Relaxed point defects in HfTl2O3 (Pnma)

Each is one defect in a periodic cell, named by the atoms that it adds and removes. Nearby atoms may have rearranged, and its site needn't be the most stable one. Unless it was free, the lattice is the bulk crystal's, which may come from another functional.

One interstitial Tl atom (Hf12O36Tl25, charge +2, atomic moments summing to 0.8 μB), relaxed in r2SCAN:
73
Lattice="0 0 -10.0982 0 -11.8322 0 -13.1442 0 0" pbc="T T T"
Hf -11.856 -10.847 -9.856
O -12.421 -8.879 -9.771
Hf -11.825 -6.902 -9.816
O -12.399 -4.931 -9.783
Hf -11.823 -2.96 -9.817
O -12.421 -0.984 -9.77
O -2.538 -4.931 -8.861
O -2.538 -8.841 -8.796
O -2.532 -1.03 -8.79
Tl -4.977 -4.924 -8.54
Tl -4.848 -8.792 -8.321
Tl -4.841 -1.078 -8.315
O -10.856 -10.846 -8.19
O -10.897 -6.909 -8.105
O -10.893 -2.952 -8.107
Tl -8.555 -10.85 -7.874
Tl -8.527 -6.855 -7.847
Tl -8.522 -3.009 -7.843
Tl -1.858 -10.847 -7.264
Tl -1.881 -6.832 -7.263
Tl -1.87 -3.034 -7.259
O -4.247 -10.847 -6.982
O -4.306 -6.918 -6.993
O -4.29 -2.941 -6.977
Tl -11.541 -8.877 -6.63
Tl -11.569 -4.93 -6.574
Tl -11.541 -0.987 -6.631
O -9.057 -8.94 -6.335
O -9.056 -0.926 -6.331
O -9.121 -4.935 -6.197
O -5.841 -8.884 -5.441
O -5.837 -0.979 -5.431
Hf -5.233 -10.846 -5.286
Hf -5.269 -6.905 -5.278
O -5.832 -4.931 -5.333
Hf -5.266 -2.958 -5.271
Hf -7.898 -8.891 -4.818
Hf -7.895 -0.973 -4.814
O -7.321 -6.925 -4.67
Hf -7.897 -4.932 -4.727
O -7.321 -2.938 -4.672
O -7.278 -10.847 -4.637
O -4.027 -10.843 -3.805
O -4.055 -6.949 -3.801
O -4.06 -2.918 -3.786
Tl -1.558 -10.85 -3.454
Tl -1.567 -6.886 -3.479
Tl -1.57 -2.982 -3.473
O -8.956 -8.961 -3.156
O -8.947 -0.903 -3.148
O -8.799 -4.931 -3.004
Tl -11.358 -8.751 -2.854
Tl -11.352 -1.112 -2.857
Tl -11.199 -4.93 -2.774
Tl -4.567 -8.841 -2.272
Tl -4.569 -1.016 -2.273
Tl -4.623 -4.938 -2.206
O -2.247 -4.937 -1.971
O -2.239 -8.879 -1.944
O -2.244 -0.988 -1.94
Tl -8.542 -10.843 -1.847
Tl -8.187 -6.93 -1.55
Tl -8.186 -2.933 -1.547
O -10.76 -10.847 -1.36
O -10.622 -6.921 -1.215
O -10.62 -2.936 -1.215
O -0.752 -6.905 -0.284
Hf -1.325 -4.932 -0.255
O -0.75 -2.96 -0.292
O -0.791 -10.849 -0.23
Hf -1.343 -8.864 -0.217
Hf -1.343 -1.002 -0.215
Tl -6.147 -10.857 -0.081

O in place of one Hf atom (Hf11O37Tl24, charge -2), loosely relaxed in r2SCAN:
72
Lattice="0 0 -10.0982 0 -11.8322 0 -13.1442 0 0" pbc="T T T"
O -10.357 -10.461 -9.858
Hf -11.956 -6.85 -9.691
Hf -11.957 -3.002 -9.708
O -12.662 -4.931 -9.47
O -12.611 -1.141 -9.506
O -12.674 -8.667 -9.411
O -2.634 -8.8 -9.053
O -2.718 -4.949 -9.118
O -2.601 -1.033 -9.038
Tl -5.06 -8.896 -8.719
Tl -5.163 -4.951 -8.737
Tl -5.039 -0.942 -8.72
O -10.472 -10.693 -8.426
O -10.979 -6.814 -7.976
O -10.995 -3.017 -7.984
Tl -8.235 -10.825 -7.681
Tl -8.672 -2.95 -7.671
Tl -8.664 -6.919 -7.634
Tl -2 -10.826 -7.482
Tl -2.115 -6.885 -7.471
Tl -2.112 -2.986 -7.489
O -4.509 -6.91 -7.215
O -4.512 -2.966 -7.244
O -4.406 -10.832 -7.145
Tl -11.729 -0.727 -7.08
Tl -11.754 -9.009 -6.949
Tl -11.716 -4.912 -6.484
O -9.124 -0.919 -6.173
O -9.141 -8.897 -6.079
O -9.233 -4.957 -6.021
O -5.945 -4.939 -5.503
Hf -5.344 -2.963 -5.479
O -5.909 -0.981 -5.477
Hf -5.29 -10.844 -5.403
O -5.916 -8.881 -5.447
Hf -5.339 -6.908 -5.447
Hf -7.919 -0.982 -4.69
Hf -7.92 -8.887 -4.622
O -7.315 -6.91 -4.566
Hf -7.923 -4.936 -4.638
O -7.331 -2.96 -4.649
O -7.282 -10.852 -4.549
O -4.004 -6.866 -4.085
O -4.013 -2.985 -4.11
O -4.019 -10.852 -3.974
Tl -1.493 -6.876 -3.586
Tl -1.5 -2.975 -3.598
Tl -1.456 -10.838 -3.433
O -8.783 -8.926 -2.854
O -8.784 -4.927 -2.887
O -8.738 -0.997 -2.915
Tl -11.172 -4.939 -2.666
Tl -4.627 -4.918 -2.493
Tl -4.491 -8.802 -2.413
Tl -4.486 -1.06 -2.429
Tl -11.096 -9.101 -2.163
O -2.319 -4.919 -2.172
O -2.182 -8.734 -2.144
O -2.177 -1.115 -2.146
Tl -11.071 -0.753 -2.132
Tl -7.609 -10.912 -1.537
Tl -8.179 -6.913 -1.373
Tl -8.201 -2.926 -1.37
O -10.652 -6.896 -1.03
O -10.66 -3.045 -1.046
O -0.71 -6.833 -0.65
O -1.039 -10.832 -0.636
O -0.736 -3.021 -0.601
O -9.65 -11.584 -0.356
Hf -1.407 -4.932 -0.431
Hf -1.274 -0.949 -0.353
Hf -1.288 -8.889 -0.343

O in place of one Hf atom (Hf11O37Tl24, charge -4), loosely relaxed in r2SCAN:
72
Lattice="0 0 -10.0982 0 -11.8322 0 -13.1442 0 0" pbc="T T T"
O -12.323 -8.801 -9.866
O -12.219 -0.853 -9.918
Hf -11.797 -6.857 -9.735
Hf -11.798 -2.944 -9.662
O -12.462 -4.88 -9.565
O -2.839 -1.499 -9.526
O -2.539 -4.869 -9.141
Tl -10.546 -10.447 -8.978
O -2.32 -8.526 -8.932
O -13.107 -1.4 -8.756
Tl -5.108 -0.942 -8.809
Tl -4.757 -8.874 -8.745
Tl -5.013 -4.95 -8.75
O -10.872 -3.038 -7.951
O -11.039 -6.888 -7.932
Tl -8.703 -7.048 -7.609
Tl -8.589 -2.876 -7.624
Tl -2.129 -2.846 -7.595
Tl -1.277 -10.929 -7.527
Tl -1.93 -6.723 -7.413
O -4.619 -10.828 -7.282
O -4.515 -2.974 -7.257
O -12.062 -10.689 -7.153
O -4.349 -6.847 -7.157
Tl -11.598 -4.897 -6.427
Tl -11.755 -1.042 -6.179
Tl -11.821 -8.646 -6.039
O -9.111 -4.975 -6.04
O -9.227 -1.123 -6.005
O -9.293 -8.646 -5.86
Hf -5.27 -10.822 -5.481
O -5.85 -8.844 -5.462
Hf -5.24 -2.94 -5.452
Hf -5.204 -6.903 -5.406
O -5.788 -4.931 -5.422
O -5.827 -0.974 -5.441
O -7.293 -10.827 -4.699
O -7.215 -2.962 -4.673
Hf -7.86 -0.985 -4.7
Hf -7.867 -8.839 -4.624
O -7.179 -6.882 -4.558
Hf -7.805 -4.931 -4.649
O -3.873 -10.796 -4.131
O -3.874 -2.929 -4.101
O -3.883 -6.921 -4.019
Tl -1.398 -10.769 -3.731
Tl -1.281 -2.956 -3.679
Tl -1.322 -6.914 -3.564
O -8.635 -4.883 -2.888
O -8.618 -1.087 -2.917
O -8.602 -8.816 -2.828
Tl -10.999 -4.872 -2.553
Tl -11.083 -0.964 -2.598
Tl -11.104 -9.021 -2.496
Tl -4.442 -4.882 -2.489
Tl -4.313 -0.969 -2.46
Tl -4.373 -8.904 -2.438
O -1.921 -0.922 -2.317
O -2.13 -4.912 -2.196
O -2.003 -8.868 -2.124
O -10.398 -10.94 -1.469
Tl -8.09 -10.899 -1.366
Tl -7.987 -6.893 -1.355
Tl -8.011 -2.92 -1.351
O -10.377 -6.716 -0.917
O -10.409 -2.997 -0.91
O -0.503 -2.978 -0.734
O -0.595 -6.805 -0.568
Hf -1.222 -4.876 -0.452
Hf -1.273 -1.013 -0.436
Hf -1.134 -8.903 -0.321
O -1.213 -10.882 -0.116

O in place of one Hf atom (Hf11O37Tl24, charge -1, atomic moments summing to 0.8 μB), loosely relaxed in r2SCAN:
72
Lattice="0 0 -10.0982 0 -11.8322 0 -13.1442 0 0" pbc="T T T"
O -10.557 -10.54 -9.79
Hf -11.95 -6.88 -9.712
Hf -11.94 -2.967 -9.732
O -12.583 -4.924 -9.556
O -12.595 -1.108 -9.489
O -12.685 -8.684 -9.377
O -2.682 -4.939 -9.105
O -2.639 -8.827 -9.018
O -2.594 -1.004 -9.012
Tl -5.054 -8.902 -8.711
Tl -5.123 -4.939 -8.741
Tl -5.024 -0.957 -8.715
O -10.599 -10.69 -8.43
O -11.007 -6.819 -7.963
O -11.012 -3.002 -7.975
Tl -8.665 -6.911 -7.66
Tl -8.662 -2.961 -7.675
Tl -8.259 -10.875 -7.589
Tl -2.098 -6.877 -7.468
Tl -2.087 -2.981 -7.481
Tl -2.018 -10.83 -7.443
O -4.494 -6.915 -7.213
O -4.483 -2.956 -7.218
O -4.413 -10.848 -7.128
Tl -11.782 -0.866 -6.977
Tl -11.833 -8.873 -6.852
Tl -11.711 -4.904 -6.471
O -9.135 -8.95 -6.114
O -9.12 -0.903 -6.145
O -9.227 -4.946 -6.047
O -5.926 -4.939 -5.479
Hf -5.32 -2.964 -5.457
Hf -5.264 -10.85 -5.374
O -5.907 -8.891 -5.442
Hf -5.323 -6.912 -5.448
O -5.9 -0.983 -5.445
Hf -7.907 -8.888 -4.657
Hf -7.916 -4.94 -4.66
O -7.33 -2.963 -4.652
Hf -7.898 -0.991 -4.673
O -7.327 -6.916 -4.623
O -7.27 -10.855 -4.543
O -4.001 -6.889 -4.071
O -4.001 -2.975 -4.077
O -3.982 -10.849 -3.958
Tl -1.486 -6.896 -3.587
Tl -1.482 -2.962 -3.597
Tl -1.447 -10.829 -3.426
O -8.788 -8.918 -2.895
O -8.774 -4.94 -2.902
O -8.746 -0.986 -2.904
Tl -11.167 -4.933 -2.657
Tl -11.134 -8.924 -2.467
Tl -4.584 -4.93 -2.478
Tl -4.488 -8.808 -2.401
Tl -4.467 -1.051 -2.406
Tl -11.106 -0.881 -2.385
O -2.267 -4.916 -2.174
O -2.19 -8.712 -2.123
O -2.16 -1.124 -2.129
Tl -7.641 -10.882 -1.628
Tl -8.15 -6.902 -1.386
Tl -8.158 -2.971 -1.381
O -10.647 -6.964 -1.067
O -10.65 -2.971 -1.092
O -0.995 -10.823 -0.64
O -0.712 -6.843 -0.607
O -0.724 -2.998 -0.561
Hf -1.373 -4.925 -0.423
O -9.853 -11.532 -0.303
Hf -1.294 -8.893 -0.314
Hf -1.267 -0.931 -0.328

O in place of one Hf atom (Hf11O37Tl24, charge -3, atomic moments summing to 0.8 μB), loosely relaxed in r2SCAN:
72
Lattice="0 0 -10.0982 0 -11.8322 0 -13.1442 0 0" pbc="T T T"
O -12.222 -0.862 -9.952
O -12.327 -8.83 -9.898
Hf -11.795 -6.881 -9.756
Hf -11.801 -2.956 -9.685
O -12.427 -4.897 -9.629
O -2.842 -1.448 -9.452
Tl -10.855 -10.625 -9.125
O -2.53 -4.862 -9.126
O -2.335 -8.597 -8.889
O -13.082 -1.391 -8.769
Tl -5.121 -0.946 -8.777
Tl -4.787 -8.872 -8.724
Tl -5.012 -4.934 -8.745
O -11.022 -6.905 -7.962
O -10.872 -3.029 -7.973
Tl -1.436 -10.888 -7.553
Tl -8.667 -6.999 -7.627
Tl -8.576 -2.879 -7.619
Tl -2.116 -2.86 -7.569
Tl -1.931 -6.731 -7.407
O -4.525 -10.836 -7.265
O -11.995 -10.69 -7.248
O -4.34 -6.835 -7.166
O -4.496 -2.972 -7.242
Tl -11.593 -4.895 -6.451
Tl -11.729 -1.081 -6.192
Tl -11.74 -8.622 -6.069
O -9.111 -4.968 -6.038
O -9.235 -1.146 -5.98
O -9.267 -8.632 -5.904
Hf -5.255 -10.824 -5.488
O -5.842 -8.842 -5.497
O -5.831 -0.973 -5.458
Hf -5.202 -6.894 -5.419
O -5.796 -4.924 -5.435
Hf -5.238 -2.939 -5.443
O -7.283 -10.824 -4.727
Hf -7.848 -8.84 -4.657
Hf -7.852 -0.978 -4.693
O -7.176 -6.882 -4.566
Hf -7.802 -4.927 -4.647
O -7.211 -2.955 -4.634
O -3.896 -10.801 -4.106
O -3.879 -2.932 -4.086
O -3.886 -6.917 -4.026
Tl -1.432 -10.778 -3.7
Tl -1.334 -2.956 -3.671
Tl -1.367 -6.926 -3.568
O -8.636 -4.892 -2.885
O -8.592 -0.994 -2.889
O -8.571 -8.851 -2.849
Tl -11.002 -4.875 -2.588
Tl -11.031 -8.974 -2.49
Tl -4.458 -4.894 -2.478
Tl -11.008 -0.884 -2.518
Tl -4.422 -8.894 -2.437
Tl -4.362 -0.97 -2.448
O -1.974 -0.929 -2.286
O -2.135 -4.932 -2.185
O -2.055 -8.873 -2.094
Tl -7.911 -10.844 -1.371
Tl -7.973 -6.885 -1.378
Tl -8.003 -2.914 -1.358
O -10.264 -10.855 -1.213
O -10.41 -6.786 -0.989
O -10.434 -2.957 -0.964
O -0.531 -2.977 -0.702
O -0.621 -6.831 -0.514
Hf -1.228 -4.887 -0.445
Hf -1.302 -1.02 -0.419
Hf -1.169 -8.908 -0.312
O -1.171 -10.89 -0.102

O in place of one Tl atom (Hf12O37Tl23, charge +1), loosely relaxed in r2SCAN:
72
Lattice="0 0 -10.0982 0 -11.8322 0 -13.1442 0 0" pbc="T T T"
Hf -11.816 -10.843 -9.983
O -12.38 -8.892 -9.792
Hf -11.791 -6.925 -9.827
O -12.324 -4.929 -9.779
Hf -11.785 -2.934 -9.836
O -12.374 -0.966 -9.804
O -10.056 -10.85 -8.897
O -2.552 -8.842 -8.891
O -2.54 -1.034 -8.89
O -2.4 -4.912 -8.743
Tl -5.005 -1.034 -8.552
Tl -5.012 -8.832 -8.542
Tl -4.878 -4.941 -8.47
O -10.871 -6.938 -8.09
O -10.869 -2.917 -8.099
O -11.13 -10.848 -7.899
Tl -8.482 -6.927 -7.819
Tl -8.474 -2.908 -7.798
Tl -2.011 -10.845 -7.309
Tl -1.896 -6.977 -7.263
Tl -1.906 -2.879 -7.264
O -4.406 -10.857 -7.115
O -4.233 -6.902 -6.992
O -4.233 -2.958 -6.989
Tl -11.389 -8.781 -6.56
Tl -11.479 -4.921 -6.557
Tl -11.413 -1.086 -6.562
O -9.027 -4.937 -6.234
O -9.145 -8.591 -6.13
O -9.171 -1.267 -6.089
Hf -5.27 -10.852 -5.368
O -5.825 -8.859 -5.428
O -5.808 -4.935 -5.441
O -5.823 -1.01 -5.407
Hf -5.202 -6.902 -5.292
Hf -5.205 -2.969 -5.287
O -7.317 -10.849 -4.743
Hf -7.861 -8.853 -4.748
Hf -7.838 -4.936 -4.726
Hf -7.864 -1.014 -4.729
O -7.213 -6.892 -4.553
O -7.217 -2.98 -4.553
O -3.994 -10.847 -3.929
O -3.996 -6.897 -3.807
O -3.99 -2.982 -3.807
Tl -1.543 -10.841 -3.524
Tl -1.56 -6.865 -3.454
Tl -1.567 -3.003 -3.44
O -8.8 -8.873 -3.034
O -8.82 -4.94 -3.034
Tl -11.13 -1.098 -2.957
O -8.787 -0.988 -3.008
Tl -11.137 -8.763 -2.949
Tl -11.175 -4.94 -2.782
Tl -4.582 -8.918 -2.282
Tl -4.581 -0.945 -2.283
Tl -4.615 -4.939 -2.21
O -2.204 -8.859 -1.991
O -2.199 -1.005 -1.996
O -2.261 -4.921 -1.876
O -10.935 -10.842 -1.616
Tl -8.117 -6.904 -1.553
Tl -8.121 -2.969 -1.538
Tl -8.354 -10.836 -1.408
O -10.586 -6.955 -1.223
O -10.587 -2.913 -1.24
O -0.775 -10.846 -0.304
Hf -1.316 -8.868 -0.26
O -0.698 -6.898 -0.293
O -0.686 -2.959 -0.307
Hf -1.31 -0.992 -0.264
Hf -1.266 -4.925 -0.201

O in place of one Tl atom (Hf12O37Tl23, charge -1), loosely relaxed in r2SCAN:
72
Lattice="0 0 -10.0982 0 -11.8322 0 -13.1442 0 0" pbc="T T T"
O -12.374 -8.85 -9.953
Hf -11.714 -10.837 -9.873
O -12.376 -0.998 -9.888
Hf -11.822 -6.899 -9.718
O -12.43 -4.926 -9.727
Hf -11.815 -2.956 -9.723
O -2.603 -8.884 -9.103
O -2.643 -4.921 -9.081
O -2.594 -0.99 -9.086
Tl -5.088 -8.866 -8.746
Tl -5.114 -4.923 -8.683
Tl -5.083 -1.009 -8.731
O -10.468 -11.58 -8.41
O -10.502 -10.068 -8.393
O -11.097 -6.935 -7.908
O -11.071 -2.943 -7.919
Tl -8.706 -7.069 -7.551
Tl -8.68 -2.838 -7.567
Tl -2.1 -10.841 -7.5
Tl -2.069 -6.917 -7.507
Tl -2.055 -2.953 -7.491
O -4.511 -10.849 -7.23
O -4.452 -6.92 -7.213
O -4.432 -2.94 -7.192
Tl -11.571 -0.916 -6.462
Tl -11.608 -8.943 -6.435
Tl -11.624 -4.926 -6.372
O -9.153 -4.927 -6.02
O -9.373 -8.59 -5.675
O -9.344 -1.3 -5.709
Hf -5.318 -10.848 -5.452
O -5.835 -4.931 -5.479
O -5.874 -8.87 -5.445
Hf -5.256 -6.91 -5.431
Hf -5.25 -2.956 -5.416
O -5.87 -0.998 -5.444
O -7.323 -10.851 -4.673
Hf -7.864 -8.851 -4.553
Hf -7.833 -4.934 -4.626
Hf -7.859 -1.02 -4.562
O -7.196 -6.885 -4.547
O -7.188 -2.983 -4.527
O -3.953 -10.846 -4.089
O -3.902 -6.907 -4.064
O -3.904 -2.954 -4.042
Tl -1.467 -10.853 -3.729
Tl -1.434 -6.889 -3.692
Tl -1.431 -2.971 -3.67
O -8.66 -4.94 -2.86
O -8.534 -8.866 -2.724
Tl -10.964 -8.726 -2.725
Tl -10.973 -1.133 -2.738
O -8.555 -1.001 -2.741
Tl -11.013 -4.934 -2.57
Tl -4.455 -8.884 -2.465
Tl -4.464 -4.939 -2.441
Tl -4.456 -0.971 -2.45
O -2.061 -8.884 -2.188
O -2.068 -0.971 -2.169
O -2.091 -4.938 -2.148
O -10.663 -10.853 -1.371
Tl -7.982 -6.855 -1.27
Tl -7.981 -3.006 -1.286
Tl -8.189 -10.858 -1.139
O -10.441 -3.026 -0.962
O -10.434 -6.813 -0.945
Hf -1.266 -8.879 -0.402
Hf -1.3 -4.926 -0.359
O -0.716 -2.963 -0.353
Hf -1.263 -0.979 -0.386
O -0.689 -10.846 -0.308
O -0.735 -6.891 -0.319

O in place of one Tl atom (Hf12O37Tl23, charge -3), loosely relaxed in r2SCAN:
72
Lattice="0 0 -10.0982 0 -11.8322 0 -13.1442 0 0" pbc="T T T"
O -12.376 -8.882 -10.053
Hf -11.791 -10.857 -9.976
O -12.37 -1.013 -10.03
Hf -11.836 -6.919 -9.893
O -12.455 -4.957 -9.784
Hf -11.854 -2.987 -9.82
O -2.526 -8.891 -9.097
O -2.688 -5.032 -9.019
O -2.59 -0.963 -9.014
Tl -5.134 -5.075 -8.556
Tl -5.458 -9.061 -8.453
Tl -5.077 -0.822 -8.546
O -11.084 -10.852 -8.207
O -11.098 -6.99 -8.107
O -11.045 -2.918 -8.067
Tl -8.698 -7.252 -7.689
Tl -8.676 -2.749 -7.684
Tl -1.959 -10.783 -7.461
Tl -2.112 -7.077 -7.465
Tl -2.106 -2.962 -7.466
O -4.489 -2.956 -7.214
O -4.472 -7.108 -7.015
O -4.245 -10.835 -6.945
Tl -11.725 -9.024 -6.598
Tl -11.595 -4.992 -6.587
Tl -11.651 -0.797 -6.6
O -6.826 -9.717 -6.508
O -9.163 -4.897 -6.302
O -9.373 -1.106 -5.922
O -9.533 -8.646 -5.784
O -5.976 -0.949 -5.529
Hf -5.437 -10.76 -5.38
O -5.808 -4.915 -5.398
Hf -5.317 -2.907 -5.445
Hf -5.212 -6.924 -5.229
O -7.313 -6.928 -4.999
Hf -7.852 -8.944 -4.863
Hf -7.882 -4.963 -4.873
O -7.317 -2.981 -4.763
Hf -7.949 -1.005 -4.662
O -5.562 -8.794 -4.517
O -7.38 -10.929 -4.275
O -4.008 -2.867 -4.04
O -3.874 -6.558 -3.881
O -4.171 -11.032 -3.801
Tl -1.779 -10.904 -3.747
Tl -1.565 -2.927 -3.658
Tl -1.52 -6.862 -3.608
O -8.71 -5.015 -3.112
Tl -10.9 -8.828 -2.957
O -8.531 -8.766 -2.947
O -8.706 -1.234 -2.867
Tl -11.073 -4.976 -2.776
Tl -11.068 -1.062 -2.777
Tl -4.54 -4.819 -2.351
Tl -4.643 -1.029 -2.333
Tl -4.67 -9.041 -2.228
O -2.157 -8.908 -2.223
O -2.147 -4.813 -2.074
O -2.204 -1.07 -2.092
Tl -7.993 -10.823 -1.563
Tl -8.007 -6.912 -1.502
Tl -8.088 -3.096 -1.437
O -10.498 -10.877 -1.325
O -10.481 -6.811 -1.155
O -10.557 -3.106 -1.136
Hf -1.304 -8.898 -0.469
O -0.75 -6.904 -0.456
O -0.741 -10.871 -0.43
Hf -1.327 -0.994 -0.367
Hf -1.358 -4.952 -0.31
O -0.801 -2.979 -0.208

O in place of one Tl atom (Hf12O37Tl23, charge -2, atomic moments summing to 0.8 μB), loosely relaxed in r2SCAN:
72
Lattice="0 0 -10.0982 0 -11.8322 0 -13.1442 0 0" pbc="T T T"
O -12.41 -8.893 -9.978
O -12.433 -4.952 -9.959
O -12.419 -1.018 -9.955
Hf -11.839 -10.874 -9.876
Hf -11.852 -6.92 -9.919
Hf -11.853 -2.985 -9.907
O -2.642 -4.971 -8.997
O -2.571 -8.884 -8.935
O -2.616 -1.016 -8.942
Tl -5.102 -5.049 -8.552
Tl -5.098 -8.891 -8.488
Tl -5.076 -0.901 -8.533
O -11.042 -6.903 -8.171
O -11 -3.008 -8.176
O -11.109 -10.87 -8.121
Tl -8.637 -7.09 -7.792
Tl -8.619 -2.915 -7.829
Tl -2.012 -6.916 -7.371
Tl -2.073 -3.001 -7.414
Tl -2 -10.854 -7.348
O -4.46 -2.974 -7.166
O -4.35 -10.806 -6.999
O -4.347 -6.97 -7.033
Tl -11.659 -8.967 -6.611
Tl -11.57 -4.965 -6.619
Tl -11.589 -0.926 -6.618
O -6.247 -8.875 -6.308
O -9.124 -4.92 -6.298
O -9.279 -1.309 -6.111
O -9.404 -8.597 -6.038
O -5.822 -5.001 -5.42
Hf -5.277 -2.978 -5.397
O -5.853 -0.97 -5.413
Hf -5.381 -10.734 -5.328
Hf -5.335 -7.074 -5.326
O -7.461 -10.881 -4.894
Hf -7.949 -8.888 -4.81
Hf -7.889 -4.951 -4.828
Hf -7.922 -1.029 -4.807
O -7.366 -6.904 -4.736
O -7.264 -2.993 -4.714
O -5.756 -8.913 -4.187
O -3.972 -2.975 -3.988
O -4.065 -10.996 -3.885
O -3.987 -6.841 -3.932
Tl -1.653 -10.92 -3.626
Tl -1.607 -6.944 -3.625
Tl -1.55 -2.97 -3.586
O -8.792 -4.93 -3.095
O -8.75 -8.941 -3.007
O -8.709 -1.009 -3.018
Tl -11.122 -8.92 -2.836
Tl -11.151 -4.957 -2.826
Tl -11.103 -0.989 -2.819
Tl -4.603 -4.98 -2.416
Tl -4.629 -1.041 -2.374
Tl -4.6 -8.982 -2.208
O -2.2 -8.937 -2.08
O -2.209 -4.936 -2.094
O -2.227 -1.02 -2.046
Tl -8.103 -6.935 -1.593
Tl -8.112 -3.005 -1.554
Tl -8.133 -10.855 -1.474
O -10.564 -6.906 -1.254
O -10.583 -2.985 -1.255
O -10.546 -10.891 -1.229
O -0.802 -10.874 -0.271
Hf -1.349 -8.903 -0.323
O -0.801 -6.926 -0.34
Hf -1.373 -4.958 -0.344
O -0.815 -2.984 -0.288
Hf -1.365 -1.007 -0.307

Hf in place of one O atom (Hf13O35Tl24, charge +2), loosely relaxed in r2SCAN:
72
Lattice="0 0 -10.0982 0 -11.8322 0 -13.1442 0 0" pbc="T T T"
O -12.321 -8.894 -9.884
Hf -11.754 -6.913 -9.864
Hf -11.776 -2.957 -9.888
Hf -11.879 -10.823 -9.672
O -2.748 -1.024 -9.08
O -2.665 -8.814 -8.988
O -2.596 -4.902 -9.043
Tl -5.144 -8.789 -8.682
Tl -5.103 -4.932 -8.689
Tl -5.187 -1.002 -8.712
O -10.937 -6.834 -8.112
O -11.131 -2.953 -8.096
O -11.104 -10.818 -7.942
Tl -8.712 -10.935 -7.473
Tl -8.587 -6.864 -7.54
Tl -8.766 -2.835 -7.47
Tl -2.238 -10.795 -7.385
Tl -2.101 -6.855 -7.383
Tl -2.213 -2.989 -7.394
O -4.608 -10.832 -7.211
O -4.578 -2.956 -7.152
Tl -12.649 -0.998 -7.227
O -4.49 -6.843 -7.125
Tl -11.681 -4.932 -6.504
Tl -11.627 -8.792 -6.366
O -9.196 -8.885 -5.944
O -9.243 -4.829 -5.874
O -9.251 -1.02 -5.696
Hf -5.297 -10.832 -5.392
O -5.868 -8.85 -5.352
Hf -5.279 -6.869 -5.351
O -5.925 -0.982 -5.371
O -5.892 -4.893 -5.338
Hf -5.277 -2.937 -5.338
Hf -7.846 -8.858 -4.571
O -7.296 -6.88 -4.581
Tl -11.503 -0.873 -4.551
O -7.265 -10.832 -4.543
Hf -7.861 -4.904 -4.542
Hf -7.816 -0.961 -4.44
O -7.237 -2.932 -4.334
O -3.904 -10.843 -4.065
O -3.927 -6.867 -3.978
O -3.864 -2.919 -4.039
Tl -1.473 -10.828 -3.622
Tl -1.468 -6.925 -3.625
Tl -1.442 -2.904 -3.638
Tl -11.009 -5.241 -2.859
O -8.521 -8.911 -2.725
O -8.614 -5.007 -2.733
O -8.584 -0.787 -2.575
Tl -10.779 -9.417 -2.382
Tl -4.471 -8.873 -2.387
Tl -4.421 -4.905 -2.385
Tl -4.486 -0.947 -2.411
O -2.04 -4.885 -2.075
O -2.076 -8.894 -2.019
O -2.13 -0.962 -2.037
Hf -10.374 -0.916 -1.797
O -10.539 -7.134 -1.256
Tl -7.611 -3.286 -1.282
Tl -8.041 -6.948 -1.24
O -10.236 -2.705 -1.059
Tl -7.716 -10.574 -1.009
O -12.063 -0.884 -0.537
Hf -1.254 -4.906 -0.318
Hf -1.353 -0.971 -0.281
Hf -1.312 -8.854 -0.246
O -0.7 -6.881 -0.155
O -12.196 -4.9 -0.078
O -0.673 -2.901 -0.105
O -0.77 -10.859 -0.016

Hf in place of one O atom (Hf13O35Tl24, charge +4), relaxed in r2SCAN:
72
Lattice="0 0 -10.0982 0 -11.8322 0 -13.1442 0 0" pbc="T T T"
O -0.724 -10.879 -10.051
O -12.196 -4.876 -10.077
O -12.271 -8.887 -9.915
Hf -11.743 -6.89 -9.862
Hf -11.765 -2.945 -9.796
Hf -11.864 -10.808 -9.686
O -2.581 -8.798 -8.982
O -2.537 -4.911 -9.027
O -2.687 -1.009 -9.015
Tl -5.067 -8.808 -8.659
Tl -5.036 -4.923 -8.654
Tl -5.134 -0.998 -8.628
O -10.957 -6.864 -8.098
O -11.176 -2.779 -8.006
O -11.224 -11.032 -7.931
Tl -8.609 -10.762 -7.739
Tl -8.611 -3.036 -7.739
Tl -8.568 -6.879 -7.64
Tl -2.126 -10.826 -7.355
Tl -2.052 -6.857 -7.364
Tl -2.095 -2.95 -7.366
O -4.521 -10.825 -7.144
O -4.442 -6.857 -7.098
O -4.486 -2.964 -7.084
Tl -11.67 -4.989 -6.465
Tl -11.478 -1.021 -6.458
Tl -11.627 -8.749 -6.365
O -9.083 -0.996 -6.225
O -9.203 -8.912 -6.049
O -9.23 -4.854 -6.021
Hf -5.275 -10.832 -5.368
O -5.893 -0.979 -5.381
O -5.854 -8.862 -5.331
Hf -5.265 -6.88 -5.346
O -5.872 -4.903 -5.312
Hf -5.275 -2.945 -5.326
Hf -7.865 -8.864 -4.663
O -7.326 -6.89 -4.693
Hf -7.896 -0.965 -4.72
O -7.305 -10.851 -4.645
Hf -7.883 -4.917 -4.649
O -7.314 -2.919 -4.526
O -3.939 -10.831 -3.961
O -3.944 -6.884 -3.926
O -3.951 -2.945 -3.907
Tl -12.597 -1.062 -3.721
Tl -1.671 -10.812 -3.573
Tl -1.5 -6.93 -3.615
Tl -1.711 -2.963 -3.583
O -8.964 -0.82 -3
O -8.559 -8.902 -2.82
Tl -11.007 -5.149 -2.807
O -8.621 -4.975 -2.83
Tl -10.865 -9.182 -2.522
Tl -4.525 -8.829 -2.32
Tl -4.494 -4.998 -2.306
Tl -4.611 -0.929 -2.319
O -2.064 -4.763 -2.074
O -2.083 -9.016 -2.026
O -2.215 -0.971 -1.997
Hf -10.396 -0.925 -1.72
Tl -7.565 -3.27 -1.433
Tl -7.679 -10.626 -1.303
Tl -7.993 -6.928 -1.325
O -10.503 -7.042 -1.242
O -10.163 -2.644 -0.903
O -12.082 -0.904 -0.387
Hf -1.276 -8.854 -0.261
O -0.676 -6.874 -0.257
Hf -1.234 -4.884 -0.314
Hf -1.373 -0.971 -0.278
O -0.649 -2.872 -0.047
